Relaxed structures from a DFT study of Ru(CH2C(CH)CH2)(CO)3 adsorbed on Ru(0001) precovered with 12.6 O per nm²

They can include metastable forms and reference structures, such as a clean host or a free molecule. Learned potentials proposed many of the starting structures, and made any amorphous part.

A slab (C7H5O23Ru101), relaxed in rev-vdW-DF2 with the first 50 atoms held:
136
Lattice="13.5531 0 0 -6.7765 11.7373 0 0 0 25" pbc="T T F"
Ru 0 1.565 6
Ru 2.711 1.565 6
Ru 5.421 1.565 6
Ru 8.132 1.565 6
Ru 10.842 1.565 6
Ru -1.355 3.912 6
Ru 1.355 3.912 6
Ru 4.066 3.912 6
Ru 6.777 3.912 6
Ru 9.487 3.912 6
Ru -2.711 6.26 6
Ru 0 6.26 6
Ru 2.711 6.26 6
Ru 5.421 6.26 6
Ru 8.132 6.26 6
Ru -4.066 8.607 6
Ru -1.355 8.607 6
Ru 1.355 8.607 6
Ru 4.066 8.607 6
Ru 6.776 8.607 6
Ru -5.421 10.955 6
Ru -2.711 10.955 6
Ru 0 10.955 6
Ru 2.711 10.955 6
Ru 5.421 10.955 6
Ru 1.355 0.782 8.138
Ru 4.066 0.782 8.138
Ru 6.777 0.782 8.138
Ru 9.487 0.782 8.138
Ru 12.198 0.782 8.138
Ru 0 3.13 8.138
Ru 2.711 3.13 8.138
Ru 5.421 3.13 8.138
Ru 8.132 3.13 8.138
Ru 10.843 3.13 8.138
Ru -1.355 5.477 8.138
Ru 1.355 5.477 8.138
Ru 4.066 5.477 8.138
Ru 6.777 5.477 8.138
Ru 9.487 5.477 8.138
Ru -2.711 7.825 8.138
Ru 0 7.825 8.138
Ru 2.711 7.825 8.138
Ru 5.421 7.825 8.138
Ru 8.132 7.825 8.138
Ru -4.066 10.172 8.138
Ru -1.355 10.172 8.138
Ru 1.355 10.172 8.138
Ru 4.066 10.172 8.138
Ru 6.777 10.172 8.138
Ru 5.441 1.561 10.242
Ru 9.486 3.912 10.244
Ru 5.425 6.252 10.24
Ru -4.043 8.604 10.247
Ru -5.416 10.954 10.241
Ru 0.007 1.56 10.28
Ru 2.707 1.559 10.263
Ru 8.134 1.556 10.269
Ru 10.851 1.552 10.278
Ru -1.345 3.906 10.281
Ru 1.359 3.903 10.285
Ru 4.068 3.897 10.266
Ru 6.774 3.936 10.306
Ru -2.71 6.274 10.265
Ru -0.002 6.256 10.278
Ru 2.696 6.26 10.278
Ru 8.116 6.253 10.303
Ru -1.366 8.589 10.25
Ru 1.365 8.605 10.284
Ru 4.058 8.614 10.265
Ru 6.792 8.58 10.29
Ru -2.689 10.955 10.27
Ru 0.007 10.96 10.267
Ru 2.717 10.951 10.274
Ru 5.408 10.951 10.255
Ru -4.029 10.156 12.321
Ru 4.087 0.742 12.418
Ru 5.46 3.141 12.427
Ru 8.11 3.171 12.401
Ru 4.05 5.438 12.419
Ru 9.46 5.503 12.379
Ru 5.463 7.85 12.389
Ru 6.799 10.118 12.362
Ru -1.407 10.174 12.4
Ru 1.402 0.729 12.492
Ru 6.762 0.8 12.463
Ru 9.494 0.781 12.497
Ru 12.228 0.759 12.499
Ru 0.02 3.11 12.521
Ru 2.731 3.1 12.517
Ru 10.861 3.11 12.474
Ru -1.363 5.484 12.491
Ru 1.345 5.467 12.518
Ru 6.889 5.463 12.542
Ru -0.008 7.829 12.495
Ru 2.725 7.818 12.509
Ru -2.793 7.869 12.475
Ru 8.103 7.85 12.491
Ru 1.358 10.17 12.493
Ru 4.101 10.155 12.497
O 9.456 3.936 13.627
O 5.408 6.259 13.557
O 0.045 1.519 13.703
O 2.775 1.466 13.702
O 5.415 1.575 13.667
O 8.095 1.641 13.666
O 10.854 1.553 13.7
O -1.359 3.916 13.695
O 1.376 3.895 13.728
O 4.157 3.907 13.681
O 2.739 6.24 13.688
O -2.805 6.289 13.664
O -0.023 6.272 13.715
O 1.352 8.611 13.705
O 4.147 8.583 13.698
O -1.421 8.65 13.68
O -5.34 10.715 13.729
O 2.724 10.945 13.703
O 5.515 10.875 13.677
O -0.077 10.954 13.654
C 7.39 8.029 14.477
C 7.509 5.522 14.714
H 6.651 8.819 14.686
H 8.593 5.421 14.799
Ru -4.342 9.213 14.899
H 7.009 4.653 15.162
C 7.02 6.816 15.225
C -2.866 10.411 15.389
C -3.497 7.79 15.797
O -2.07 11.063 15.89
C 6.15 6.894 16.264
O -3.01 6.973 16.44
C -5.245 9.635 16.507
H 5.75 7.852 16.604
H 5.822 5.999 16.793
O 7.744 9.902 17.469

A slab (C7H5O23Ru101), relaxed in rev-vdW-DF2 with the first 50 atoms held:
136
Lattice="13.5531 0 0 -6.7765 11.7373 0 0 0 25" pbc="T T F"
Ru 0 1.565 6
Ru 2.711 1.565 6
Ru 5.421 1.565 6
Ru 8.132 1.565 6
Ru 10.842 1.565 6
Ru -1.355 3.912 6
Ru 1.355 3.912 6
Ru 4.066 3.912 6
Ru 6.777 3.912 6
Ru 9.487 3.912 6
Ru -2.711 6.26 6
Ru 0 6.26 6
Ru 2.711 6.26 6
Ru 5.421 6.26 6
Ru 8.132 6.26 6
Ru -4.066 8.607 6
Ru -1.355 8.607 6
Ru 1.355 8.607 6
Ru 4.066 8.607 6
Ru 6.776 8.607 6
Ru -5.421 10.955 6
Ru -2.711 10.955 6
Ru 0 10.955 6
Ru 2.711 10.955 6
Ru 5.421 10.955 6
Ru 1.355 0.782 8.138
Ru 4.066 0.782 8.138
Ru 6.777 0.782 8.138
Ru 9.487 0.782 8.138
Ru 12.198 0.782 8.138
Ru 0 3.13 8.138
Ru 2.711 3.13 8.138
Ru 5.421 3.13 8.138
Ru 8.132 3.13 8.138
Ru 10.843 3.13 8.138
Ru -1.355 5.477 8.138
Ru 1.355 5.477 8.138
Ru 4.066 5.477 8.138
Ru 6.777 5.477 8.138
Ru 9.487 5.477 8.138
Ru -2.711 7.825 8.138
Ru 0 7.825 8.138
Ru 2.711 7.825 8.138
Ru 5.421 7.825 8.138
Ru 8.132 7.825 8.138
Ru -4.066 10.172 8.138
Ru -1.355 10.172 8.138
Ru 1.355 10.172 8.138
Ru 4.066 10.172 8.138
Ru 6.777 10.172 8.138
Ru 2.717 1.546 10.235
Ru 6.773 3.91 10.24
Ru -0.009 6.262 10.241
Ru 6.791 8.606 10.25
Ru 5.445 10.952 10.249
Ru 0.014 1.554 10.256
Ru 5.418 1.555 10.265
Ru 8.14 1.553 10.275
Ru 10.842 1.563 10.283
Ru -1.357 3.923 10.257
Ru 1.372 3.916 10.292
Ru 4.06 3.913 10.292
Ru 9.494 3.914 10.276
Ru -2.71 6.251 10.274
Ru 2.708 6.259 10.269
Ru 5.423 6.267 10.285
Ru 8.133 6.261 10.266
Ru -4.068 8.602 10.279
Ru -1.344 8.605 10.276
Ru 1.354 8.599 10.278
Ru 4.079 8.575 10.292
Ru -2.706 10.95 10.279
Ru 0.001 10.949 10.274
Ru -5.417 10.952 10.27
Ru 2.695 10.957 10.255
Ru 0.028 3.132 12.399
Ru 2.717 3.203 12.44
Ru 5.408 3.156 12.388
Ru 1.436 5.423 12.431
Ru 6.736 5.46 12.386
Ru 2.811 7.784 12.435
Ru 4.081 10.167 12.366
Ru 1.362 0.81 12.471
Ru 4.07 0.807 12.474
Ru 6.778 0.777 12.502
Ru 9.49 0.768 12.5
Ru 12.212 0.775 12.489
Ru 8.141 3.118 12.488
Ru 10.848 3.134 12.494
Ru 4.036 5.433 12.53
Ru -1.317 5.458 12.468
Ru 9.479 5.476 12.503
Ru -2.705 7.819 12.494
Ru 0.017 7.793 12.462
Ru 5.321 7.798 12.476
Ru 8.104 7.796 12.468
Ru -4.066 10.17 12.493
Ru -1.346 10.164 12.508
Ru 1.382 10.158 12.468
Ru 6.762 10.165 12.466
O 1.439 8.532 13.622
O 6.724 8.563 13.641
O 0.037 1.621 13.679
O 5.393 1.648 13.673
O 8.13 1.558 13.708
O 10.856 1.559 13.69
O 2.718 1.658 13.666
O -1.279 3.901 13.668
O 6.718 3.929 13.652
O 9.487 3.914 13.707
O -2.684 6.247 13.69
O 0.102 6.203 13.658
O 8.033 6.235 13.672
O -4.089 8.588 13.688
O -1.331 8.582 13.7
O 0.025 10.932 13.703
O 2.768 10.873 13.67
O 5.391 10.894 13.677
O -5.43 10.961 13.681
O -2.713 10.973 13.698
C 4.648 5.491 14.514
C 4.289 7.948 14.459
H 3.196 7.847 14.588
Ru 2.616 4.642 14.726
H 4.579 8.93 14.85
H 5.352 4.735 14.871
C 4.977 6.797 15.069
C 1.019 3.791 15.434
C 3.591 3.483 15.909
C 2.209 6.061 15.948
C 5.934 6.933 16.021
O 0.181 3.33 16.065
H 6.458 6.059 16.413
H 6.221 7.912 16.407
O 4.17 2.778 16.604
O 1.916 6.883 16.697

A slab (C7H5O23Ru101), relaxed in rev-vdW-DF2 with the first 50 atoms held:
136
Lattice="13.5531 0 0 -6.7765 11.7373 0 0 0 25" pbc="T T F"
Ru 0 1.565 6
Ru 2.711 1.565 6
Ru 5.421 1.565 6
Ru 8.132 1.565 6
Ru 10.842 1.565 6
Ru -1.355 3.912 6
Ru 1.355 3.912 6
Ru 4.066 3.912 6
Ru 6.777 3.912 6
Ru 9.487 3.912 6
Ru -2.711 6.26 6
Ru 0 6.26 6
Ru 2.711 6.26 6
Ru 5.421 6.26 6
Ru 8.132 6.26 6
Ru -4.066 8.607 6
Ru -1.355 8.607 6
Ru 1.355 8.607 6
Ru 4.066 8.607 6
Ru 6.776 8.607 6
Ru -5.421 10.955 6
Ru -2.711 10.955 6
Ru 0 10.955 6
Ru 2.711 10.955 6
Ru 5.421 10.955 6
Ru 1.355 0.782 8.138
Ru 4.066 0.782 8.138
Ru 6.777 0.782 8.138
Ru 9.487 0.782 8.138
Ru 12.198 0.782 8.138
Ru 0 3.13 8.138
Ru 2.711 3.13 8.138
Ru 5.421 3.13 8.138
Ru 8.132 3.13 8.138
Ru 10.843 3.13 8.138
Ru -1.355 5.477 8.138
Ru 1.355 5.477 8.138
Ru 4.066 5.477 8.138
Ru 6.777 5.477 8.138
Ru 9.487 5.477 8.138
Ru -2.711 7.825 8.138
Ru 0 7.825 8.138
Ru 2.711 7.825 8.138
Ru 5.421 7.825 8.138
Ru 8.132 7.825 8.138
Ru -4.066 10.172 8.138
Ru -1.355 10.172 8.138
Ru 1.355 10.172 8.138
Ru 4.066 10.172 8.138
Ru 6.777 10.172 8.138
Ru 2.726 1.556 10.22
Ru 5.436 1.553 10.245
Ru 1.367 3.908 10.245
Ru 6.78 8.605 10.242
Ru 5.429 10.957 10.242
Ru 0.006 1.556 10.287
Ru 8.136 1.561 10.28
Ru 10.846 1.568 10.266
Ru -1.356 3.909 10.259
Ru 4.065 3.912 10.302
Ru 6.785 3.913 10.256
Ru 9.494 3.91 10.277
Ru 5.427 6.247 10.258
Ru 8.147 6.249 10.259
Ru -2.696 6.26 10.262
Ru -0.002 6.252 10.277
Ru 2.712 6.259 10.263
Ru -4.025 8.587 10.317
Ru -1.345 8.599 10.263
Ru 1.364 8.611 10.278
Ru 4.072 8.605 10.276
Ru -2.672 10.939 10.319
Ru 0.007 10.948 10.268
Ru -5.432 10.954 10.264
Ru 2.712 10.95 10.286
Ru 1.329 0.761 12.375
Ru 4.031 0.79 12.366
Ru 12.272 0.78 12.421
Ru -0.007 3.084 12.404
Ru 2.729 3.115 12.395
Ru 5.382 3.163 12.407
Ru 4.07 5.425 12.431
Ru 8.128 7.849 12.368
Ru -4.116 10.204 12.397
Ru 6.807 10.196 12.377
Ru 6.749 0.787 12.486
Ru 9.508 0.782 12.498
Ru 8.121 3.135 12.49
Ru 10.881 3.107 12.488
Ru -1.353 5.47 12.499
Ru 1.388 5.454 12.461
Ru 6.75 5.455 12.471
Ru 9.489 5.502 12.482
Ru 0.028 7.808 12.464
Ru 2.728 7.816 12.504
Ru 5.415 7.81 12.479
Ru 1.347 10.176 12.507
Ru 4.087 10.172 12.495
Ru -2.819 7.896 12.662
Ru -1.467 10.233 12.652
O 5.319 1.607 13.637
O 1.405 3.838 13.632
O 6.839 8.645 13.64
O 2.66 1.508 13.714
O 10.942 1.537 13.687
O 8.125 1.567 13.684
O -1.295 3.854 13.696
O 6.707 3.897 13.693
O 9.502 3.913 13.676
O -2.708 6.224 13.728
O 0.031 6.237 13.671
O 2.757 6.182 13.689
O 5.388 6.202 13.685
O 8.115 6.316 13.653
O -1.272 8.564 13.702
O 1.359 8.6 13.698
O 4.089 8.606 13.707
O 0.022 10.984 13.725
O 2.729 10.957 13.699
O 5.534 10.983 13.672
C -3.647 9.978 14.625
C -4.893 10.648 14.649
C -3.613 8.508 14.675
C -2.362 10.672 14.656
H -5.714 9.949 14.826
H 4.37 0.008 14.852
H -4.572 8.028 14.881
Ru 1.356 0.872 15.198
H -2.809 8.085 15.285
H -1.593 10.186 15.265
C 0.713 2.678 15.787
C 13.408 0.168 16.099
O 0.315 3.586 16.357
C 2.398 0.665 16.745
O 5.737 11.484 16.683
O 3.051 0.483 17.674

A slab (C7H5O23Ru101), relaxed in rev-vdW-DF2 with the first 50 atoms held:
136
Lattice="13.5531 0 0 -6.7765 11.7373 0 0 0 25" pbc="T T F"
Ru 0 1.565 6
Ru 2.711 1.565 6
Ru 5.421 1.565 6
Ru 8.132 1.565 6
Ru 10.842 1.565 6
Ru -1.355 3.912 6
Ru 1.355 3.912 6
Ru 4.066 3.912 6
Ru 6.777 3.912 6
Ru 9.487 3.912 6
Ru -2.711 6.26 6
Ru 0 6.26 6
Ru 2.711 6.26 6
Ru 5.421 6.26 6
Ru 8.132 6.26 6
Ru -4.066 8.607 6
Ru -1.355 8.607 6
Ru 1.355 8.607 6
Ru 4.066 8.607 6
Ru 6.776 8.607 6
Ru -5.421 10.955 6
Ru -2.711 10.955 6
Ru 0 10.955 6
Ru 2.711 10.955 6
Ru 5.421 10.955 6
Ru 1.355 0.782 8.138
Ru 4.066 0.782 8.138
Ru 6.777 0.782 8.138
Ru 9.487 0.782 8.138
Ru 12.198 0.782 8.138
Ru 0 3.13 8.138
Ru 2.711 3.13 8.138
Ru 5.421 3.13 8.138
Ru 8.132 3.13 8.138
Ru 10.843 3.13 8.138
Ru -1.355 5.477 8.138
Ru 1.355 5.477 8.138
Ru 4.066 5.477 8.138
Ru 6.777 5.477 8.138
Ru 9.487 5.477 8.138
Ru -2.711 7.825 8.138
Ru 0 7.825 8.138
Ru 2.711 7.825 8.138
Ru 5.421 7.825 8.138
Ru 8.132 7.825 8.138
Ru -4.066 10.172 8.138
Ru -1.355 10.172 8.138
Ru 1.355 10.172 8.138
Ru 4.066 10.172 8.138
Ru 6.777 10.172 8.138
Ru -1.361 3.9 10.235
Ru -0.003 6.26 10.243
Ru 8.136 6.273 10.247
Ru 5.432 10.95 10.244
Ru 0.003 1.56 10.294
Ru 2.7 1.571 10.265
Ru 5.436 1.567 10.26
Ru 8.134 1.565 10.273
Ru 10.843 1.571 10.264
Ru 1.356 3.915 10.261
Ru 4.066 3.923 10.274
Ru 6.783 3.912 10.274
Ru 9.497 3.906 10.256
Ru -2.709 6.247 10.272
Ru 2.715 6.26 10.278
Ru 5.413 6.255 10.27
Ru -4.068 8.617 10.281
Ru -1.358 8.642 10.318
Ru 1.359 8.617 10.264
Ru 4.061 8.61 10.265
Ru 6.789 8.613 10.252
Ru -5.426 10.948 10.307
Ru -2.691 10.964 10.267
Ru -0.002 10.963 10.258
Ru 2.712 10.954 10.28
Ru 4.068 0.843 12.404
Ru 12.254 0.774 12.408
Ru -0.003 3.103 12.414
Ru -1.37 5.505 12.388
Ru 9.51 5.501 12.38
Ru -2.704 7.748 12.443
Ru -0.042 7.799 12.382
Ru 8.183 7.844 12.425
Ru 1.295 0.745 12.458
Ru 6.779 0.784 12.506
Ru 9.504 0.787 12.489
Ru 2.672 3.14 12.454
Ru 5.425 3.138 12.488
Ru 8.15 3.135 12.491
Ru 10.877 3.144 12.456
Ru 1.337 5.471 12.503
Ru 4.056 5.473 12.507
Ru 6.777 5.484 12.478
Ru 2.696 7.816 12.499
Ru 5.398 7.816 12.462
Ru -4.106 10.144 12.495
Ru 1.329 10.158 12.483
Ru 4.072 10.166 12.484
Ru 6.829 10.213 12.501
Ru -1.346 10.051 12.635
O 2.653 1.542 13.638
O -1.331 3.95 13.644
O 6.783 8.594 13.647
O -2.747 11.062 13.594
O 5.407 1.568 13.689
O 8.156 1.575 13.708
O 10.942 1.571 13.66
O 1.299 3.843 13.691
O 4.042 3.891 13.69
O 6.792 3.923 13.692
O 9.548 3.989 13.657
O -0.088 6.298 13.679
O 2.692 6.253 13.715
O 5.432 6.264 13.697
O 8.186 6.277 13.654
O 1.27 8.573 13.668
O 4.07 8.607 13.697
O 2.708 10.948 13.68
O 0.029 10.974 13.725
O 5.448 10.994 13.701
C -4.192 9.014 14.349
C -2.847 8.448 14.601
C -2.753 7.047 14.715
H 8.619 8.277 14.676
C -1.597 9.213 14.671
Ru -5.308 10.889 14.825
H -3.645 6.456 14.92
H -0.732 8.601 14.94
H -1.803 6.602 15.009
H -1.619 10.139 15.248
C 0.477 0.768 15.255
O -0.057 1.666 15.733
C 7.223 9.925 16.083
C -3.983 11.342 16.106
O 6.566 9.336 16.818
O -3.182 11.627 16.878
